Trigonal Fr2ZnCdI6 from first principles

This crystal was derived from FrMgI3 (P63/mmc; itself a constructed crystal) by replacing 50% of the Mg by Zn in an ordered pattern, then replacing Mg by Cd.

Method
We optimised the atoms and lattice with plane-wave r2SCAN in our DFT code, keeping the symmetry. We then ran the hybrid HSE06 (our DFT code) on the result. For comparison we relaxed it with PBEsol (our DFT code).

Computing times, on virtual CPUs of a shared AMD EPYC server
Method | k-points | One run
r2SCAN (our DFT code) | 3×3×4 | 62 s on 1 CPU
PBEsol (our DFT code) | 3×3×4 | 39 s on 1 CPU
r2SCAN+SOC (our DFT code) | 3×3×4 | 33 s on 4 CPUs
HSE06 (our DFT code) | 2×2×2 | 33 s on 2 CPUs
DD-r2SCANH (our DFT code) | 2×2×2 | 68 s on 2 CPUs
One run is the wall time to compute the 10-atom cell from scratch, at fixed geometry with those k-points, plus any analysis of its bands, orbitals and charges, which differs between methods. One run of DD-r2SCANH (our DFT code) leaves out the run for its permittivity.

Spin-orbit coupling is left out of the properties listed below, though the crystal holds I. The formation energy's elemental references include the I2 molecule.

Properties
Band gap (eV): r2SCAN gives 2.38, HSE06 gives 2.94, PBEsol gives 1.82
Formation energy (eV/atom): r2SCAN gives −1.245, PBEsol gives −1.102
Volume per atom (Å³): r2SCAN gives 42.96, PBEsol gives 40.27
Harmonic-mean electron mass (m_e): r2SCAN gives 0.707, PBEsol gives 0.531
Harmonic-mean hole mass (m_e): r2SCAN gives 0.87, PBEsol gives 0.73

In r2SCAN the gap is indirect; the valence edge is mainly I p; the conduction edge is mainly Zn s and I p. HLE16 in the program VASP disagrees on the harmonic-mean hole mass, giving 1.69 m_e. The hybrid DD-r2SCANH in our DFT code disagrees on the band gap, giving 3.97 eV.

Stability
At 0 K, r2SCAN finds a vibration that is very soft or unstable.

Structure
data_Fr2ZnCdI6
_symmetry_space_group_name_H-M 'P-3m1'
_symmetry_Int_Tables_number 164
_cell_length_a 8.347
_cell_length_b 8.347
_cell_length_c 7.12
_cell_angle_alpha 90
_cell_angle_beta 90
_cell_angle_gamma 120
loop_
_atom_site_label
_atom_site_fract_x
_atom_site_fract_y
_atom_site_fract_z
Zn1 0 0 0
Cd1 0 0 0.5
I1 0.323 0.1615 0.2383
Fr1 0.3333 0.6667 0.2537